Relaxed surfaces of Hf5N4Cd2 (P63/mmc)

Miller indices refer to the conventional cell with roughly a = 3.2 Å, c = 35.6 Å. A slab's termination, or an adsorbate's site, needn't be the most stable one. Unless it was free, the lattice is the bulk crystal's, which may come from another functional.

A (0001) slab (4 Cd, 10 Hf and 8 N atoms), relaxed in r2SCAN:
22
Lattice="3.1793 0 0 -1.5897 2.7534 0 0 0 48.4474" pbc="T T F"
Cd 0 1.836 7.52
Hf 0 0 9.98
N 1.59 0.918 11.299
Hf 0 1.836 12.57
N 0 0 13.856
Hf 1.59 0.918 15.25
N 0 0 16.653
Hf 0 1.836 17.932
N 1.59 0.918 19.198
Hf 0 0 20.528
Cd 0 1.836 23.003
Cd 1.59 0.918 25.445
Hf 0 0 27.919
N 0 1.836 29.25
Hf 1.59 0.918 30.515
N 0 0 31.795
Hf 0 1.836 33.198
N 0 0 34.591
Hf 1.59 0.918 35.877
N 0 1.836 37.148
Hf 0 0 38.468
Cd 1.59 0.918 40.928
